Relaxed structures: Pm-3m LaCd(110) on P4/nmm WO3(001)

4 cells of LaCd(110) on 3 of WO3(001), with [001] along [110]; the film is strained by +1.8% and −4.0% in the plane and +2.0% along its normal. The learned potential PET-MAD placed the film on the substrate, for up to three pairs of terminations. DFT then relaxed up to 6 Å on each side of the interface, with the rest of the substrate held and the rest of the film rigid, and the same atoms of each slab alone.

The interface (20 Cd, 20 La, 108 O and 36 W atoms), relaxed in r2SCAN+rVV10:
184
Lattice="5.3025 5.3025 0 -10.6049 5.3025 0 0 0 50.4" pbc="T T F"
O 0 2.65 7.212
O -5.303 7.953 7.212
O 0 7.953 7.212
W -5.297 2.653 8.897
W 0.006 2.653 8.897
W -5.297 7.955 8.897
O -1.353 1.298 9.173
O -6.662 3.998 9.162
O -3.957 4.006 9.161
O -1.36 3.998 9.162
O 1.346 4.006 9.161
O 3.942 3.998 9.162
O -9.254 6.601 9.171
O -6.656 6.601 9.173
O -3.952 6.601 9.171
O -1.353 6.601 9.173
O 1.351 6.601 9.171
O -3.957 9.309 9.161
W -7.949 5.304 9.588
W -2.647 5.304 9.588
W 2.656 5.304 9.588
O -5.305 2.655 11.219
O -0.003 2.655 11.219
O -5.305 7.958 11.219
O -7.952 5.3 11.305
O -2.65 5.3 11.305
O 2.653 5.3 11.305
W -5.302 2.651 12.974
W 0 2.651 12.974
W -5.302 7.954 12.974
O -1.326 1.326 13.231
O 1.326 1.326 13.231
O -6.628 3.977 13.231
O -3.977 3.977 13.231
O -1.326 3.977 13.231
O 1.326 3.977 13.231
O 3.977 3.977 13.231
O -6.628 6.628 13.231
O -3.977 6.628 13.231
O -1.326 6.628 13.231
O 1.326 6.628 13.231
O -3.977 9.279 13.231
W -7.954 5.303 13.487
W -2.651 5.303 13.487
W 2.651 5.303 13.487
O -5.302 2.651 15.141
O 0 2.651 15.141
O -5.302 7.954 15.141
O -7.954 5.303 15.24
O -2.651 5.303 15.24
O 2.651 5.303 15.24
W -5.302 2.651 16.894
W 0 2.651 16.894
W -5.302 7.954 16.894
O -1.326 1.326 17.151
O 1.326 1.326 17.151
O -6.628 3.977 17.151
O -3.977 3.977 17.151
O -1.326 3.977 17.151
O 1.326 3.977 17.151
O 3.977 3.977 17.151
O -6.628 6.628 17.151
O -3.977 6.628 17.151
O -1.326 6.628 17.151
O 1.326 6.628 17.151
O -3.977 9.279 17.151
W -7.954 5.303 17.408
W -2.651 5.303 17.408
W 2.651 5.303 17.408
O -5.302 2.651 19.062
O 0 2.651 19.062
O -5.302 7.954 19.062
O -7.954 5.303 19.161
O -2.651 5.303 19.161
O 2.651 5.303 19.161
W -5.302 2.651 20.815
W 0 2.651 20.815
W -5.302 7.954 20.815
O -1.326 1.326 21.071
O 1.326 1.326 21.071
O -6.628 3.977 21.071
O -3.977 3.977 21.071
O -1.326 3.977 21.071
O 1.326 3.977 21.071
O 3.977 3.977 21.071
O -6.628 6.628 21.071
O -3.977 6.628 21.071
O -1.326 6.628 21.071
O 1.326 6.628 21.071
O -3.977 9.279 21.071
W -7.954 5.303 21.328
W -2.651 5.303 21.328
W 2.651 5.303 21.328
O -5.302 2.651 22.982
O 0 2.651 22.982
O -5.302 7.954 22.982
O -7.954 5.303 23.081
O -2.651 5.303 23.081
O 2.651 5.303 23.081
W -5.302 2.651 24.735
W 0 2.651 24.735
W -5.302 7.954 24.735
O -1.326 1.326 24.992
O 1.326 1.326 24.992
O -6.628 3.977 24.992
O -3.977 3.977 24.992
O -1.326 3.977 24.992
O 1.326 3.977 24.992
O 3.977 3.977 24.992
O -6.628 6.628 24.992
O -3.977 6.628 24.992
O -1.326 6.628 24.992
O 1.326 6.628 24.992
O -3.977 9.279 24.992
W -7.953 5.309 25.104
W -2.656 5.296 25.116
W 2.653 5.306 25.148
O -5.1 2.672 26.928
O -5.358 7.906 26.857
O -0.08 2.624 26.971
O -2.611 5.2 27.029
O -7.944 5.332 27.016
O 2.588 5.395 27.056
W -5.243 2.675 28.643
W -5.289 7.864 28.601
W -0.06 2.617 28.694
O -3.785 6.788 28.826
O -6.843 9.034 28.829
O -6.727 3.759 28.909
W -7.908 5.213 28.871
W 2.645 5.247 28.941
W -2.631 5.349 28.885
O -1.023 6.432 28.911
O -4.188 9.39 28.945
O 1.039 4.158 29.05
O 1.445 1.502 29.126
O -6.449 6.454 29.14
O -1.144 1.111 29.171
O -4.115 4.131 29.197
O -1.48 3.733 29.3
O 1.443 6.868 29.567
O -8.102 5.249 30.833
O 2.732 4.838 30.873
O -2.444 5.471 30.877
La -0.058 5.412 30.975
La -7.753 7.714 31.004
La -5.156 10.373 30.956
La -3.203 3.384 31.413
Cd -4.549 6.896 32.037
Cd -6.455 4.285 32.156
Cd -0.186 2.548 32.534
Cd 2.831 5.802 32.89
Cd -8.161 5.93 34.168
Cd -5.911 8.378 34.289
Cd -1.757 4.254 34.614
Cd 1.028 7.161 34.694
La -2.372 7.728 34.699
La -5.104 5.186 34.903
La 1.511 3.79 34.987
La -0.626 0.921 35.199
Cd 0.145 2.643 37.664
La -3.169 3.306 37.664
Cd -6.483 3.969 37.664
Cd 2.796 5.294 37.664
La -0.518 5.957 37.664
Cd -3.832 6.62 37.664
La -7.146 7.283 37.664
La -4.495 9.934 37.664
La -1.181 1.309 40.405
La 1.47 3.96 40.405
La -5.158 5.286 40.405
La -2.507 7.937 40.405
Cd -1.841 4.633 40.553
Cd -8.469 5.958 40.553
Cd 0.81 7.284 40.553
Cd -5.818 8.61 40.553
Cd 0.156 2.63 43.143
Cd -6.472 3.955 43.143
Cd 2.808 5.281 43.143
Cd -3.821 6.607 43.143
La -3.156 3.291 43.266
La -0.505 5.942 43.266
La -7.133 7.268 43.266
La -4.482 9.919 43.266

The strained slab of Pm-3m LaCd(110) alone (20 Cd and 20 La atoms), relaxed in r2SCAN+rVV10:
40
Lattice="5.3025 5.3025 0 -10.6049 5.3025 0 0 0 25.6" pbc="T T F"
La -3.028 3.167 7.238
La -0.377 5.818 7.238
La -7.005 7.144 7.238
La -4.354 9.795 7.238
Cd 0.286 2.504 7.278
Cd -6.342 3.83 7.278
Cd 2.937 5.155 7.278
Cd -3.691 6.481 7.278
Cd -1.713 4.504 9.936
Cd -8.341 5.83 9.936
Cd 0.938 7.155 9.936
Cd -5.69 8.481 9.936
La -1.049 1.191 10.024
La 1.603 3.842 10.024
La -5.026 5.168 10.024
La -2.374 7.819 10.024
Cd 0.276 2.516 12.797
La -3.038 3.179 12.797
Cd -6.352 3.842 12.797
Cd 2.928 5.167 12.797
La -0.387 5.83 12.797
Cd -3.701 6.493 12.797
La -7.015 7.156 12.797
La -4.363 9.807 12.797
La -1.05 1.182 15.538
La 1.601 3.833 15.538
La -5.027 5.159 15.538
La -2.376 7.81 15.538
Cd -1.71 4.506 15.686
Cd -8.338 5.831 15.686
Cd 0.941 7.157 15.686
Cd -5.687 8.483 15.686
Cd 0.288 2.503 18.276
Cd -6.34 3.828 18.276
Cd 2.939 5.154 18.276
Cd -3.689 6.48 18.276
La -3.025 3.164 18.399
La -0.373 5.816 18.399
La -7.002 7.141 18.399
La -4.35 9.792 18.399
